Relaxed structures: P3121 GaAsO4(01-12) on R-3c Al2O3(01-12)

1 cell of GaAsO4(01-12) on 3 of Al2O3(01-12), with [2-1-10] along [01-1-1]; the film is strained by +3.8% and −0.1% in the plane and −0.4% along its normal. The learned potential PET-MAD placed the film on the substrate, for up to three pairs of terminations. DFT then relaxed up to 6 Å on each side of the interface, with the rest of the substrate held and the rest of the film rigid, and the same atoms of each slab alone.

The interface (60 Al, 18 As, 18 Ga and 162 O atoms), relaxed in r2SCAN+rVV10:
258
Lattice="0 5.1145 0 -14.2472 0 0 0 0 50.4" pbc="T T F"
O -11.106 1.017 7.083
O -6.357 1.017 7.083
O -1.608 1.017 7.083
O -10.264 3.575 7.084
O -5.515 3.575 7.084
O -0.766 3.575 7.084
Al -9.633 0.123 7.492
Al -4.884 0.123 7.492
Al -0.135 0.123 7.492
Al -11.737 2.68 7.492
Al -6.988 2.68 7.492
Al -2.239 2.68 7.492
O -13.317 1.597 7.997
O -8.568 1.597 7.997
O -3.819 1.597 7.997
O -12.803 4.154 7.998
O -8.053 4.154 7.998
O -3.304 4.154 7.998
Al -11.89 0.474 8.773
Al -7.141 0.474 8.773
Al -2.392 0.474 8.773
Al -14.229 3.032 8.774
Al -9.48 3.032 8.774
Al -4.731 3.032 8.774
O -11.137 2.291 9.222
O -6.388 2.291 9.222
O -1.639 2.291 9.222
O -10.233 4.849 9.223
O -5.484 4.849 9.223
O -0.735 4.849 9.223
O -12.609 0.562 10.499
O -7.86 0.562 10.499
O -3.111 0.562 10.499
O -13.511 3.118 10.499
O -8.762 3.118 10.499
O -4.013 3.118 10.499
Al -11.872 2.348 10.885
Al -7.122 2.348 10.885
Al -2.373 2.348 10.885
Al -9.499 4.905 10.886
Al -4.75 4.905 10.886
Al -0.001 4.905 10.886
O -10.418 1.233 11.592
O -5.669 1.233 11.592
O -0.92 1.233 11.592
O -10.953 3.791 11.592
O -6.203 3.791 11.592
O -1.454 3.791 11.592
Al -11.873 0.119 12.3
Al -7.124 0.119 12.3
Al -2.374 0.119 12.3
Al -9.498 2.676 12.3
Al -4.749 2.676 12.3
Al 0 2.676 12.3
O -12.6 1.909 12.656
O -7.851 1.909 12.656
O -3.102 1.909 12.656
O -13.52 4.466 12.656
O -8.771 4.466 12.656
O -4.022 4.466 12.656
O -11.145 0.206 14.001
O -6.396 0.206 14.001
O -1.647 0.206 14.001
O -10.225 2.763 14.001
O -5.476 2.763 14.001
O -0.727 2.763 14.001
Al -11.873 1.996 14.356
Al -7.124 1.996 14.356
Al -2.374 1.996 14.356
Al -9.498 4.553 14.356
Al -4.749 4.553 14.356
Al 0 4.553 14.356
O -13.327 0.881 15.064
O -8.578 0.881 15.064
O -3.829 0.881 15.064
O -12.793 3.438 15.064
O -8.044 3.438 15.064
O -3.295 3.438 15.064
Al -9.498 2.323 15.772
Al -4.749 2.323 15.772
Al 0 2.323 15.772
Al -11.873 4.881 15.772
Al -7.124 4.881 15.772
Al -2.374 4.881 15.772
O -11.145 1.556 16.128
O -6.396 1.556 16.128
O -1.647 1.556 16.128
O -10.225 4.114 16.128
O -5.476 4.114 16.128
O -0.727 4.114 16.128
O -13.52 2.411 17.473
O -8.771 2.411 17.473
O -4.022 2.411 17.473
O -12.6 4.968 17.473
O -7.851 4.968 17.473
O -3.102 4.968 17.473
Al -11.873 1.643 17.828
Al -7.124 1.643 17.828
Al -2.374 1.643 17.828
Al -9.498 4.201 17.828
Al -4.749 4.201 17.828
Al 0 4.201 17.828
O -10.416 0.529 18.523
O -5.666 0.525 18.527
O -0.923 0.526 18.54
O -10.952 3.09 18.539
O -6.197 3.083 18.54
O -1.455 3.08 18.554
Al -9.499 1.967 19.248
Al -4.763 1.972 19.244
Al -11.872 4.534 19.248
Al -7.121 4.524 19.237
Al -14.244 1.97 19.267
Al -2.36 4.523 19.251
O -12.602 1.208 19.599
O -7.845 1.199 19.598
O -3.118 1.197 19.582
O -13.521 3.759 19.629
O -8.759 3.76 19.62
O -4.006 3.76 19.633
O -10.203 2.022 20.926
O -5.456 2.001 20.945
O -6.375 4.609 20.925
O -11.127 4.663 20.931
O -0.732 2.002 20.965
O -1.618 4.66 20.979
Al -2.394 1.307 21.225
Al -7.118 1.248 21.288
Al -11.865 1.313 21.295
Al -9.495 3.869 21.328
Al -4.717 3.877 21.347
Al -14.197 3.854 21.374
O -12.743 2.74 22.038
O -3.238 2.711 22.046
O -13.262 0.203 22.065
O -8.511 0.17 22.075
O -3.726 0.2 22.093
O -7.983 2.676 22.054
Al -4.734 1.68 22.71
Al -7.085 4.117 22.692
Al -11.762 4.187 22.693
Al -2.263 4.16 22.728
Al -14.24 1.651 22.805
Al -9.473 1.716 22.756
O -0.695 3.336 23.01
O -10.198 3.393 22.958
O -5.451 3.38 23.001
O -6.282 0.71 23.14
O -11.024 0.83 23.181
O -1.415 0.654 23.499
O -13.488 1.61 24.484
O -4.268 1.6 24.503
O -2.796 4.011 24.497
O -12.299 4.274 24.455
O -9.048 1.607 24.571
O -7.599 4.013 24.596
Ga -6.113 0.271 24.927
Ga -11.249 0.832 25.039
Ga -1.286 5.047 25.233
As -13.074 3.028 25.313
As -3.975 3.075 25.284
As -8.038 2.591 25.483
O -5.129 4.168 25.842
O -6.665 1.698 25.898
O -0.129 3.799 26.004
O -11.809 2.294 26.166
O -10.429 0.038 26.499
O -3.162 2.592 26.641
O -8.814 2.873 26.931
O -1.779 0.289 27.015
O -14.069 1.866 27.933
O -6.844 4.632 27.944
As -10.935 0.069 28.112
O -12.376 4.308 28.241
Ga -3.856 2.71 28.309
As -1.17 0.986 28.437
O -5.412 1.767 28.46
Ga -8.255 3.6 28.512
O -4.121 4.468 28.692
O -11.136 1.599 28.778
As -5.593 0.151 28.874
Ga -12.662 2.601 28.853
O -2.432 1.926 29.068
O -9.716 4.539 29.082
O -0.647 0.006 29.764
O -7.826 2.498 29.913
O -6.062 5.078 30.463
O -13.243 2.564 30.591
O -4.308 2.071 31.3
O -11.597 4.543 31.306
Ga -1.271 0.073 31.499
As -8.382 2.644 31.509
O -9.851 1.842 31.696
O -2.836 4.258 31.757
Ga -5.699 1.026 31.899
As -12.832 3.554 31.888
O -1.61 1.79 32.028
O -8.638 4.245 31.965
Ga -10.169 0.113 32.233
As -3.041 2.657 32.249
O -7.165 1.982 32.484
O -14.128 4.484 32.47
O -12.343 2.563 33.167
O -5.275 5.055 33.316
O -3.512 2.521 33.865
O -10.692 0.007 33.994
O -9.046 1.985 34.708
O -1.757 4.628 34.703
As -5.831 0.087 34.911
Ga -12.967 2.631 34.901
O -7.3 4.399 35.098
O -0.285 1.701 35.159
As -10.282 0.997 35.291
Ga -3.148 3.583 35.301
O -6.087 1.687 35.367
O -13.306 4.347 35.43
Ga -7.619 2.671 35.636
As -0.49 0.1 35.652
O -11.577 1.926 35.872
O -4.614 4.539 35.886
O -9.792 0.006 36.569
O -2.724 2.498 36.718
O -0.961 5.078 37.268
O -8.141 2.564 37.396
O -13.453 2.071 38.105
O -6.495 4.543 38.111
Ga -10.416 0.073 38.304
As -3.28 2.644 38.314
O -4.658 1.711 38.415
O -11.999 4.248 38.353
Ga -0.53 0.999 38.681
O -10.722 1.857 38.697
As -7.723 3.539 38.682
O -3.52 4.213 38.847
As -12.141 2.696 38.979
Ga -5.118 0.075 39.138
O -8.979 4.516 39.201
O -1.995 2.049 39.346
O -7.299 2.5 39.931
O -0.056 5.042 40.064
O -12.544 2.657 40.64
O -10.896 5.013 40.731
O -5.649 0.017 40.855
O -4.155 2.184 41.198
Ga -2.423 2.46 41.342
As -0.674 5.081 41.644
Ga -7.822 2.556 41.705
O -2.095 4.204 41.696
Ga -12.114 4.042 41.785
As -9.748 0.018 42.028
O -8.288 4.313 42.016
As -5.096 1.035 42.137
O -1.041 1.548 42.089
O -9.389 1.653 42.184
O -13.685 4.5 42.613
O -6.442 1.929 42.659
O -10.845 4.393 43.127
O -4.249 0.331 43.308

The strained slab of P3121 GaAsO4(01-12) alone (18 As, 18 Ga and 72 O atoms), relaxed in r2SCAN+rVV10:
108
Lattice="0 5.1145 0 -14.2472 0 0 0 0 33.6" pbc="T T F"
O -4.673 3.015 7.12
O -12.212 1.87 7.298
O -2.363 4.489 7.721
O -9.363 1.982 7.822
As -3.731 3.634 8.267
O -13.661 4.215 8.281
O -0.53 1.761 8.378
As -13.316 2.576 8.404
O -7.74 4.111 8.374
Ga -10.934 1.484 8.625
Ga -0.993 0.006 8.696
O -6.699 1.648 8.771
As -8.119 2.529 8.8
Ga -6.361 5.02 9.12
O -4.616 4.772 9.276
O -3.165 2.561 9.503
O -12.188 2.407 9.717
O -10.497 0.094 9.764
O -8.747 2.483 10.375
O -1.518 5.05 10.466
O -6.758 4.57 11.108
O -14.18 2.033 11.216
Ga -3.711 2.619 11.213
As -10.949 0.129 11.413
O -5.27 1.621 11.548
O -12.402 4.438 11.634
As -1.126 0.975 11.727
Ga -8.267 3.565 11.753
Ga -12.666 2.658 12.03
O -4.077 4.234 12.031
As -5.445 0.06 12.127
O -11.094 1.674 12.052
O -2.419 1.909 12.29
O -9.704 4.521 12.304
O -0.634 5.103 12.987
O -7.814 2.48 13.136
O -6.05 5.06 13.686
O -13.23 2.546 13.814
O -4.296 2.053 14.523
O -11.585 4.525 14.528
Ga -1.258 0.056 14.722
As -8.37 2.626 14.731
O -9.839 1.824 14.918
O -2.824 4.24 14.979
Ga -5.687 1.008 15.121
As -12.82 3.537 15.111
O -1.597 1.772 15.25
O -8.626 4.227 15.187
Ga -10.157 0.096 15.456
As -3.029 2.639 15.472
O -7.153 1.964 15.707
O -14.115 4.466 15.693
O -12.33 2.545 16.389
O -5.263 5.037 16.538
O -3.499 2.503 17.088
O -10.679 5.104 17.216
O -9.034 1.968 17.931
O -1.745 4.61 17.925
As -5.819 0.069 18.134
Ga -12.954 2.613 18.124
O -7.288 4.381 18.321
O -0.273 1.683 18.381
As -10.269 0.979 18.513
Ga -3.136 3.566 18.524
O -6.075 1.669 18.59
O -13.293 4.33 18.652
As -0.478 0.082 18.874
Ga -7.606 2.653 18.858
O -11.564 1.909 19.095
O -4.602 4.521 19.109
O -9.78 5.103 19.791
O -2.712 2.48 19.941
O -0.948 5.06 20.49
O -8.129 2.546 20.619
O -13.441 2.053 21.328
O -6.483 4.525 21.333
Ga -10.403 0.056 21.526
As -3.268 2.626 21.536
O -4.646 1.694 21.637
O -11.986 4.231 21.576
Ga -0.517 0.982 21.903
O -10.71 1.839 21.919
As -7.711 3.521 21.905
O -3.508 4.195 22.069
As -12.129 2.679 22.202
Ga -5.105 0.058 22.361
O -8.967 4.498 22.424
O -1.983 2.032 22.569
O -7.286 2.483 23.154
O -0.044 5.024 23.287
O -12.532 2.64 23.863
O -10.884 4.995 23.953
O -5.637 5.114 24.078
O -4.142 2.166 24.42
Ga -2.41 2.442 24.565
Ga -7.809 2.538 24.928
O -2.082 4.186 24.919
As -0.662 5.063 24.867
Ga -12.102 4.024 25.007
O -8.276 4.295 25.238
As -9.736 0 25.251
O -1.028 1.53 25.311
As -5.083 1.017 25.359
O -9.376 1.635 25.406
O -13.672 4.482 25.835
O -6.43 1.912 25.882
O -10.833 4.375 26.35
O -4.236 0.313 26.531
